Relaxed crystal structures

Sr4NiO5 (P-3m1), relaxed in r2SCAN+U:
{"group": "P-3m1", "cell": {"a": 3.648, "c": 15.202}, "sites": [["Sr", "2d", "1/3", "2/3", 0.1973], ["Sr", "2d", "1/3", "2/3", 0.4017], ["Ni", "1a", 0, 0, 0], ["O", "1b", 0, 0, 0.5], ["O", "2c", 0, 0, 0.1131], ["O", "2d", "1/3", "2/3", 0.7003]]}

Sr4NiO5 (Immm), relaxed in r2SCAN+U:
{"group": "Immm", "cell": {"a": 3.748, "b": 3.598, "c": 22.774}, "sites": [["Ni", "2a", 0, 0, 0], ["O", "2b", 0.5, 0, 0], ["O", "4i", 0, 0, 0.0841], ["Sr", "4i", 0, 0, 0.4198], ["Sr", "4i", 0, 0, 0.1939], ["O", "4i", 0, 0, 0.3062]]}

Sr4NiO5 (Cmcm), relaxed in r2SCAN+U:
{"group": "Cmcm", "cell": {"a": 3.645, "b": 47.039, "c": 3.701}, "sites": [["Ni", "4c", 0, 0.0215, 0.25], ["O", "4c", 0, 0.9818, 0.25], ["O", "4c", 0, 0.0612, 0.25], ["Sr", "4c", 0, 0.1136, 0.25], ["O", "4c", 0, 0.1681, 0.25], ["Sr", "4c", 0, 0.2227, 0.25], ["O", "4c", 0, 0.2774, 0.25], ["Sr", "4c", 0, 0.332, 0.25], ["O", "4c", 0, 0.3869, 0.25], ["Sr", "4c", 0, 0.4424, 0.25]]}

Sr4NiO5 (Pmmn), relaxed in r2SCAN+U:
{"group": "Pmmn", "origin": 2, "cell": {"a": 3.628, "b": 3.791, "c": 23.012}, "sites": [["Ni", "2a", 0.25, 0.25, 0.5288], ["O", "2b", 0.25, 0.75, 0.513], ["O", "2a", 0.25, 0.25, 0.6163], ["Sr", "2a", 0.25, 0.25, 0.7227], ["O", "2a", 0.25, 0.25, 0.8337], ["Sr", "2a", 0.25, 0.25, 0.9445], ["O", "2a", 0.25, 0.25, 0.0557], ["Sr", "2a", 0.25, 0.25, 0.1667], ["O", "2a", 0.25, 0.25, 0.2788], ["Sr", "2a", 0.25, 0.25, 0.3901]]}

Sr4NiO5 (Pmmm), relaxed in r2SCAN+U:
{"group": "Pmmm", "cell": {"a": 3.741, "b": 3.595, "c": 22.91}, "sites": [["O", "1a", 0, 0, 0], ["Sr", "1f", 0.5, 0.5, 0], ["Ni", "2q", 0, 0, 0.0842], ["O", "2s", 0.5, 0, 0.0836], ["O", "2q", 0, 0, 0.1668], ["Sr", "2t", 0.5, 0.5, 0.1625], ["Sr", "2q", 0, 0, 0.2758], ["O", "2t", 0.5, 0.5, 0.2757], ["O", "2q", 0, 0, 0.3878], ["Sr", "2t", 0.5, 0.5, 0.3877], ["Sr", "1c", 0, 0, 0.5], ["O", "1h", 0.5, 0.5, 0.5]]}

Sr4NiO5 (I-4), relaxed in r2SCAN+U:
{"group": "I-4", "cell": {"a": 9.265, "c": 3.607}, "sites": [["Ni", "2a", 0, 0, 0], ["O", "8g", 0.1789, 0.1046, 0.0081], ["Sr", "8g", 0.0748, 0.2688, 0.4955], ["O", "2c", 0, 0.5, 0.25]]}

Sr4NiO5 (C2/m), no spin, relaxed in r2SCAN+U:
{"group": "I2/m", "cell": {"a": 9.419, "b": 3.574, "c": 9.097, "beta": 92.86}, "sites": [["Ni", "2a", 0, 0, 0], ["O", "4i", 0.8251, 0, 0.1056], ["O", "4i", 0.1055, 0, 0.1828], ["Sr", "4i", 0.9302, 0.5, 0.2878], ["Sr", "4i", 0.2553, 0.5, 0.076], ["O", "2c", 0, 0, 0.5]]}

Sr4NiO5 (C2/m), relaxed in r2SCAN+U:
{"group": "C2/m", "cell": {"a": 19.908, "b": 3.596, "c": 8.806, "beta": 102.95}, "sites": [["O", "2a", 0, 0, 0], ["Ni", "4i", 0.0985, 0, 0.0477], ["O", "4i", 0.1946, 0, 0.0874], ["O", "4i", 0.0937, 0, 0.8266], ["O", "4i", 0.1023, 0, 0.2656], ["Sr", "4i", 0.9959, 0.5, 0.7927], ["Sr", "4i", 0.1814, 0.5, 0.8783], ["Sr", "4i", 0.2026, 0.5, 0.3174], ["Sr", "4i", 0.0964, 0, 0.5427], ["O", "2d", 0, 0.5, 0.5], ["O", "4i", 0.1912, 0.5, 0.5973]]}

Sr4NiO5 (R-3m), relaxed in r2SCAN+U:
{"group": "R-3m", "cell": {"a": 3.525, "c": 42.378}, "sites": [["Ni", "3a", 0, 0, 0], ["O", "6c", 0, 0, 0.0948], ["Sr", "6c", 0, 0, 0.2026], ["O", "6c", 0, 0, 0.309], ["Sr", "6c", 0, 0, 0.3921], ["O", "3b", 0, 0, 0.5]]}

Sr4NiO5 (Pmmn), relaxed in r2SCAN+U:
{"group": "Pmmn", "origin": 2, "cell": {"a": 3.597, "b": 3.748, "c": 91.168}, "sites": [["Ni", "2a", 0.25, 0.25, 0.0343], ["Ni", "2a", 0.25, 0.25, 0.1716], ["Ni", "2a", 0.25, 0.25, 0.8971], ["Ni", "2a", 0.25, 0.25, 0.7598], ["O", "2b", 0.25, 0.75, 0.0343], ["O", "2b", 0.25, 0.75, 0.1716], ["O", "2b", 0.25, 0.75, 0.8971], ["O", "2b", 0.25, 0.75, 0.7598], ["O", "2a", 0.25, 0.25, 0.0133], ["O", "2a", 0.25, 0.25, 0.0553], ["O", "2a", 0.25, 0.25, 0.1506], ["O", "2a", 0.25, 0.25, 0.1926], ["O", "2a", 0.25, 0.25, 0.8761], ["O", "2a", 0.25, 0.25, 0.9181], ["O", "2a", 0.25, 0.25, 0.7388], ["O", "2a", 0.25, 0.25, 0.7808], ["Sr", "2a", 0.25, 0.25, 0.9457], ["Sr", "2a", 0.25, 0.25, 0.9857], ["Sr", "2a", 0.25, 0.25, 0.8084], ["Sr", "2a", 0.25, 0.25, 0.8485], ["Sr", "2a", 0.25, 0.25, 0.0829], ["Sr", "2a", 0.25, 0.25, 0.123], ["Sr", "2a", 0.25, 0.25, 0.2202], ["Sr", "2a", 0.25, 0.25, 0.2602], ["O", "2a", 0.25, 0.25, 0.2886], ["Sr", "2a", 0.25, 0.25, 0.3167], ["O", "2a", 0.25, 0.25, 0.3449], ["Sr", "2a", 0.25, 0.25, 0.3731], ["O", "2a", 0.25, 0.25, 0.4013], ["Sr", "2a", 0.25, 0.25, 0.4295], ["O", "2a", 0.25, 0.25, 0.4577], ["Sr", "2a", 0.25, 0.25, 0.4859], ["O", "2a", 0.25, 0.25, 0.5141], ["Sr", "2a", 0.25, 0.25, 0.5423], ["O", "2a", 0.25, 0.25, 0.5705], ["Sr", "2a", 0.25, 0.25, 0.5987], ["O", "2a", 0.25, 0.25, 0.6269], ["Sr", "2a", 0.25, 0.25, 0.6551], ["O", "2a", 0.25, 0.25, 0.6833], ["Sr", "2a", 0.25, 0.25, 0.7114]]}

Sr4NiO5 (P4/m), relaxed in r2SCAN+U:
{"group": "P4/m", "cell": {"a": 9.229, "c": 3.587}, "sites": [["Ni", "1a", 0, 0, 0], ["Ni", "1d", 0.5, 0.5, 0.5], ["O", "4j", 0.1721, 0.1177, 0], ["O", "4k", 0.6865, 0.5904, 0.5], ["Sr", "4k", 0.0608, 0.285, 0.5], ["Sr", "4j", 0.5898, 0.7567, 0], ["O", "2e", 0, 0.5, 0]]}

Sr3NiO4 (C2/m), no spin, relaxed in r2SCAN+U:
{"group": "C2/m", "cell": {"a": 13.272, "b": 3.569, "c": 11.556, "beta": 119.7}, "sites": [["O", "2a", 0, 0, 0], ["Ni", "4i", 0.1195, 0, 0.1821], ["O", "4i", 0.2341, 0, 0.3626], ["O", "4i", 0.9995, 0, 0.2314], ["O", "4i", 0.2381, 0, 0.1314], ["Sr", "4i", 0.8864, 0.5, 0.0474], ["Sr", "4i", 0.1169, 0.5, 0.3949], ["Sr", "4i", 0.3534, 0.5, 0.3161], ["O", "2d", 0, 0.5, 0.5]]}
